Relaxed surfaces of BaV2TeO8 (P21/c)

Miller indices refer to the conventional cell with roughly a = 9.6 Å, b = 5.7 Å, c = 14.3 Å, beta = 112.3°. A slab's termination, or an adsorbate's site, needn't be the most stable one. Unless it was free, the lattice is the bulk crystal's, which may come from another functional.

A (10-2) slab with H2O added as an adsorbate (8 Ba, 2 H, 65 O, 8 Te and 16 V atoms), relaxed in r2SCAN with the first 30 atoms held:
99
Lattice="5.6237 0 0 0 19.3323 0 0 0 28.1857" pbc="T T F"
O 5.342 5.059 6.913
O 3.088 14.725 6.913
Ba 4.64 2.494 7.013
Ba 3.791 12.161 7.013
O 1.868 2.034 7.315
O 0.939 11.7 7.316
O 4.994 9.442 7.48
O 3.435 19.106 7.478
O 2.371 9.374 7.635
O 0.433 19.043 7.632
O 3.454 6.965 7.833
O 4.977 16.631 7.833
V 1.919 0.537 8.068
V 0.886 10.203 8.07
V 4.682 5.6 8.301
V 3.749 15.265 8.301
O 3.563 4.39 8.682
O 4.868 14.056 8.681
Te 3.798 8.553 8.792
Te 4.629 18.219 8.79
O 5.431 7.226 9.16
O 2.999 16.893 9.159
O 4.909 1.84 9.402
O 3.519 11.507 9.401
O 0.332 4.992 9.594
O 2.477 14.659 9.593
O 2.081 0.71 9.696
O 0.724 10.377 9.698
Te 1.889 3.646 10.189
Te 0.919 13.313 10.188
O 2.045 7.83 10.425
O 0.764 17.498 10.433
V 0.904 6.619 10.549
V 1.905 16.288 10.55
V 4.781 2.037 11.045
V 3.651 11.708 11.043
O 2.158 5.276 11.127
O 0.653 14.944 11.127
O 3.371 3.045 11.422
O 5.058 12.718 11.417
O 0.677 2.834 11.559
O 2.129 12.501 11.558
O 4.665 0.555 11.745
O 3.77 10.224 11.741
O 0.011 6.975 11.885
O 2.802 16.646 11.885
Ba 1.044 9.586 12.363
Ba 1.779 19.255 12.386
Ba 3.847 5.299 13.309
Ba 4.584 15.002 13.309
O 2.861 7.9 13.765
O 5.605 17.6 13.813
O 0.975 4.713 13.973
O 1.83 14.385 14.001
O 4.943 2.448 14.17
O 0.55 11.891 14.226
O 3.483 12.105 14.154
O 2.25 2.228 14.276
O 4.992 9.647 14.509
O 3.454 19.327 14.55
V 0.851 3.233 14.676
V 1.945 12.892 14.677
V 3.762 8.284 15.089
V 4.683 17.962 15.133
O 4.917 7.1 15.231
O 3.53 16.772 15.223
Te 3.728 1.606 15.514
Te 4.707 11.274 15.455
O 3.601 4.566 16.024
O 3.162 9.922 16.014
O 4.772 14.196 15.972
O 5.265 0.265 16.098
O 0.76 3.434 16.323
O 1.985 13.046 16.323
O 2.685 7.685 16.51
O 0.111 17.356 16.554
Te 1.72 16.008 16.928
O 2.043 0.826 17.025
Te 1.056 6.37 16.965
O 0.808 10.448 17.023
V 1.993 9.322 17.367
V 0.893 18.977 17.404
V 4.611 14.353 17.604
V 3.768 4.717 17.652
O 2.074 17.591 17.898
O 0.785 7.952 17.96
O 5.238 5.564 18.111
O 3.151 15.204 18.071
O 0.514 15.104 18.203
O 2.249 5.469 18.253
O 4.551 12.851 18.333
O 3.821 3.212 18.387
Ba 1.045 2.731 18.699
O 2.727 9.907 18.719
O 0.237 0.211 18.786
Ba 1.595 12.345 18.787
H 4.608 10.323 19.448
H 0.21 9.492 19.758
O 5.466 10.373 19.903

A (10-2) slab with NH3 added as an adsorbate (8 Ba, 3 H, 1 N, 64 O, 8 Te and 16 V atoms), relaxed in r2SCAN with the first 30 atoms held:
100
Lattice="5.6237 0 0 0 19.3323 0 0 0 28.1857" pbc="T T F"
O 5.342 5.059 6.913
O 3.088 14.725 6.913
Ba 4.64 2.494 7.013
Ba 3.791 12.161 7.013
O 1.868 2.034 7.315
O 0.939 11.7 7.316
O 4.994 9.442 7.48
O 3.435 19.106 7.478
O 2.371 9.374 7.635
O 0.433 19.043 7.632
O 3.454 6.965 7.833
O 4.977 16.631 7.833
V 1.919 0.537 8.068
V 0.886 10.203 8.07
V 4.682 5.6 8.301
V 3.749 15.265 8.301
O 3.563 4.39 8.682
O 4.868 14.056 8.681
Te 3.798 8.553 8.792
Te 4.629 18.219 8.79
O 5.431 7.226 9.16
O 2.999 16.893 9.159
O 4.909 1.84 9.402
O 3.519 11.507 9.401
O 0.332 4.992 9.594
O 2.477 14.659 9.593
O 2.081 0.71 9.696
O 0.724 10.377 9.698
Te 1.889 3.646 10.189
Te 0.919 13.313 10.188
O 2.043 7.832 10.431
O 0.765 17.498 10.43
V 1.905 16.287 10.55
V 0.902 6.621 10.551
V 4.78 2.04 11.045
V 3.65 11.704 11.044
O 2.155 5.277 11.127
O 0.65 14.943 11.125
O 3.373 3.05 11.419
O 5.059 12.713 11.419
O 0.68 2.832 11.558
O 2.128 12.498 11.558
O 4.659 0.556 11.743
O 3.768 10.22 11.741
O 0.005 6.978 11.886
O 2.801 16.642 11.885
Ba 1.023 9.59 12.381
Ba 1.775 19.254 12.371
Ba 3.843 5.33 13.31
Ba 4.589 14.975 13.307
O 2.821 7.938 13.807
O 5.583 17.576 13.763
O 0.983 4.713 13.983
O 1.837 14.375 13.961
O 4.947 2.439 14.145
O 2.262 2.216 14.246
O 3.49 12.106 14.152
O 0.558 11.885 14.27
O 3.446 19.31 14.538
O 4.973 9.653 14.551
V 0.864 3.222 14.665
V 1.96 12.893 14.659
V 3.735 8.296 15.132
V 4.695 17.954 15.098
O 4.883 7.098 15.231
O 3.541 16.765 15.239
Te 3.742 1.608 15.47
Te 4.702 11.272 15.505
O 5.314 0.267 16.008
O 3.619 4.531 15.976
O 4.849 14.225 16.015
O 3.159 9.929 16.096
O 0.787 3.392 16.308
O 2.066 13.092 16.305
O 2.667 7.691 16.542
O 0.154 17.355 16.503
Te 1.048 6.35 16.914
Te 1.775 16.039 16.945
O 0.761 10.505 17.015
O 2.037 0.815 17.081
V 1.899 9.313 17.396
V 0.856 18.992 17.374
V 3.775 4.7 17.607
V 4.686 14.382 17.643
O 0.699 7.936 17.88
O 2.064 17.614 17.937
O 5.242 5.547 18.064
O 3.21 15.219 18.098
O 2.25 5.453 18.203
O 0.578 15.141 18.24
O 3.844 3.205 18.347
O 4.637 12.879 18.385
O 0.101 0.203 18.72
Ba 1.787 12.405 18.68
Ba 1.109 2.726 18.77
O 2.555 9.869 18.781
H 3.563 0.69 19.579
H 2.247 19.253 20.099
N 2.775 0.781 20.219
H 3.173 0.74 21.151

A (10-2) slab (8 Ba, 64 O, 8 Te and 16 V atoms), relaxed in r2SCAN with the first 30 atoms held:
96
Lattice="5.6237 0 0 0 19.3323 0 0 0 28.1857" pbc="T T F"
O 5.342 5.059 6.913
O 3.088 14.725 6.913
Ba 4.64 2.494 7.013
Ba 3.791 12.161 7.013
O 1.868 2.034 7.315
O 0.939 11.7 7.316
O 4.994 9.442 7.48
O 3.435 19.106 7.478
O 2.371 9.374 7.635
O 0.433 19.043 7.632
O 3.454 6.965 7.833
O 4.977 16.631 7.833
V 1.919 0.537 8.068
V 0.886 10.203 8.07
V 4.682 5.6 8.301
V 3.749 15.265 8.301
O 3.563 4.39 8.682
O 4.868 14.056 8.681
Te 3.798 8.553 8.792
Te 4.629 18.219 8.79
O 5.431 7.226 9.16
O 2.999 16.893 9.159
O 4.909 1.84 9.402
O 3.519 11.507 9.401
O 0.332 4.992 9.594
O 2.477 14.659 9.593
O 2.081 0.71 9.696
O 0.724 10.377 9.698
Te 1.889 3.646 10.189
Te 0.919 13.313 10.188
O 2.04 7.832 10.435
O 0.768 17.498 10.437
V 0.899 6.621 10.552
V 1.909 16.287 10.553
V 4.781 2.036 11.045
V 3.65 11.703 11.044
O 2.156 5.278 11.126
O 0.653 14.943 11.127
O 3.373 3.048 11.419
O 5.057 12.714 11.417
O 0.683 2.826 11.558
O 2.124 12.493 11.558
O 4.659 0.55 11.737
O 3.771 10.217 11.737
O 0 6.975 11.886
O 2.809 16.641 11.886
Ba 1.015 9.592 12.376
Ba 1.794 19.259 12.376
Ba 3.827 5.324 13.307
Ba 4.605 14.991 13.309
O 2.812 7.941 13.798
O 5.62 17.608 13.798
O 0.962 4.701 13.948
O 1.846 14.366 13.946
O 4.937 2.424 14.13
O 3.495 12.09 14.129
O 2.247 2.204 14.266
O 0.561 11.869 14.265
V 0.839 3.214 14.64
O 4.966 9.64 14.555
V 1.968 12.88 14.64
O 3.464 19.305 14.557
V 3.713 8.295 15.131
V 4.719 17.962 15.132
O 4.853 7.085 15.246
O 3.581 16.751 15.248
Te 3.731 1.603 15.497
Te 4.701 11.269 15.496
O 3.54 4.542 15.99
O 4.891 14.208 15.993
O 5.285 0.257 16.095
O 3.146 9.923 16.094
O 0.711 3.41 16.284
O 2.095 13.076 16.283
O 2.62 7.689 16.525
O 0.191 17.356 16.524
Te 0.994 6.364 16.896
Te 1.818 16.03 16.897
O 2.058 0.86 17.002
O 0.751 10.524 17.004
V 1.871 9.317 17.385
V 0.94 18.983 17.384
V 3.705 4.714 17.618
V 4.729 14.382 17.621
O 0.646 7.951 17.857
O 2.166 17.618 17.856
O 5.191 5.537 18.054
O 3.243 15.206 18.057
O 2.189 5.479 18.208
O 0.621 15.148 18.21
O 3.754 3.216 18.371
O 4.681 12.884 18.375
Ba 0.981 2.755 18.673
Ba 1.826 12.421 18.673
O 0.28 0.192 18.773
O 2.531 9.859 18.773
